Relaxed crystal structures

Tl3CuO2 (P21/c), relaxed in r2SCAN+U:
{"group": "P2_1/c", "cell": {"a": 7.924, "b": 6.812, "c": 13.029, "beta": 127.7}, "sites": [["Tl", "4e", 0.3381, 0.0995, 0.3321], ["Tl", "4e", 0.2078, -0.1104, 0.997], ["Tl", "4e", 0.1219, 0.5855, 0.1828], ["Cu", "4e", 0.3511, 0.2128, 0.6392], ["O", "4e", -0.0844, 0.7129, 0.4957], ["O", "4e", 0.6281, 0.1621, 0.7713]]}

TlCuO (I41/a), relaxed in r2SCAN+U:
{"group": "I4_1/a", "origin": 1, "cell": {"a": 12.164, "c": 6.223}, "sites": [["O", "16f", 0.0875, 0.1465, 0.8759], ["Cu", "16f", 0.1203, 0.2845, 0.9801], ["Tl", "16f", 0.1136, 0.0918, 0.2638]]}

CsCuO (I41/acd), relaxed in r2SCAN+U:
{"group": "I4_1/acd", "origin": 2, "cell": {"a": 12.739, "c": 7.104}, "sites": [["Cs", "16f", 0.1097, 0.3597, 0.125], ["Cu", "16f", 0.3321, 0.5821, 0.125], ["O", "16e", 0.0747, 0, 0.25]]}

Cs3Cu5O4 (C2/m), relaxed in PBEsol:
{"group": "C2/m", "cell": {"a": 9.795, "b": 10.733, "c": 6.002, "beta": 68.6}, "sites": [["Cs", "2b", 0, 0.5, 0], ["Cs", "4f", 0.25, 0.25, 0.5], ["Cu", "2c", 0, 0, 0.5], ["Cu", "8j", 0.0893, 0.12, 0.1114], ["O", "4i", 0.175, 0, 0.241], ["O", "4g", 0, 0.2374, 0]]}

Cs3Cu5O4 (C2/m), relaxed in r2SCAN+U:
{"group": "I2/m", "cell": {"a": 9.872, "b": 10.835, "c": 11.974, "beta": 111.09}, "sites": [["Cs", "4i", 0.4955, 0, 0.2772], ["Cs", "8j", 0.7406, 0.2394, -0.0001], ["Cu", "2a", 0, 0, 0], ["Cu", "2c", 0, 0, 0.5], ["Cu", "8j", 0.9112, 0.12, 0.8052], ["Cu", "8j", 0.9083, 0.1191, 0.3051], ["O", "4i", 0.8246, 0, 0.8705], ["O", "4i", 0.8232, 0, 0.3721], ["O", "8j", -0.0025, 0.2378, 0.2493]]}

TlCuO (C2/c), relaxed in r2SCAN+U:
{"group": "C2/c", "cell": {"a": 16.401, "b": 6.212, "c": 11.99, "beta": 129.05}, "sites": [["Tl", "8f", 0.0848, 0.1401, 0.4565], ["Tl", "8f", 0.1195, 0.3347, 0.7972], ["Cu", "8f", 0.1333, 0.3684, 0.1144], ["Cu", "8f", 0.2074, 0.1217, 0.3456], ["O", "8f", 0.0897, 0.2834, 0.2163], ["O", "8f", 0.1681, 0.4885, 0.0111]]}

TlCuO (Cmcm), relaxed in r2SCAN+U:
{"group": "Cmcm", "cell": {"a": 3.607, "b": 14.854, "c": 5.287}, "sites": [["Cu", "4a", 0, 0, 0], ["O", "4c", 0, 0.085, 0.25], ["Tl", "4c", 0, 0.6873, 0.25]]}

TlCuO (Pnma), relaxed in r2SCAN+U:
{"group": "Pnma", "cell": {"a": 5.169, "b": 4.218, "c": 10.988}, "sites": [["Tl", "4c", 0.2664, 0.25, 0.0658], ["Cu", "4c", 0.2683, 0.25, 0.757], ["O", "4c", 1.0074, 0.25, 0.8696]]}

Cs3Cu5O4 (P21/c), relaxed in r2SCAN+U:
{"group": "P2_1/c", "cell": {"a": 10.318, "b": 7.479, "c": 14.837, "beta": 106.17}, "sites": [["Cs", "4e", 0.1042, 0.1704, 0.0929], ["Cs", "4e", 0.2756, 0.7018, 0.0806], ["Cs", "4e", 0.3214, 0.0897, 0.8924], ["Cu", "4e", 0.0644, 0.6815, 0.74], ["Cu", "4e", 0.0666, 0.0726, 0.3712], ["Cu", "4e", 0.294, 0.5657, 0.8559], ["Cu", "4e", 0.4298, 0.0464, 0.2326], ["Cu", "4e", 0.4716, 0.2033, 0.6273], ["O", "4e", 0.0045, 0.2054, 0.8862], ["O", "4e", 0.1341, 0.6569, 0.8684], ["O", "4e", 0.3993, 0.0733, 0.1062], ["O", "4e", 0.4601, 0.0273, 0.3601]]}

Cs3Cu5O4 (P21), relaxed in r2SCAN+U:
{"group": "P2_1", "cell": {"a": 10.23, "b": 7.537, "c": 7.586, "beta": 70.88}, "sites": [["Cs", "2a", 0.7644, 0.8918, 0.3419], ["Cs", "2a", 0.6003, 0.33, 0.3084], ["Cs", "2a", 0.1615, 0.0699, 0.2847], ["Cu", "2a", 0.0609, 0.7054, 1.0095], ["Cu", "2a", 0.9614, 0.4482, 0.2374], ["Cu", "2a", 0.1918, 0.5891, 0.2383], ["Cu", "2a", 0.4347, 0.4769, 0.9814], ["Cu", "2a", 0.5732, 0.2303, 0.7636], ["O", "2a", 0.8975, 0.2253, 0.2398], ["O", "2a", 0.0182, 0.6779, 0.265], ["O", "2a", 0.4886, 0.9499, 0.2698], ["O", "2a", 0.3595, 0.5009, 0.2379]]}
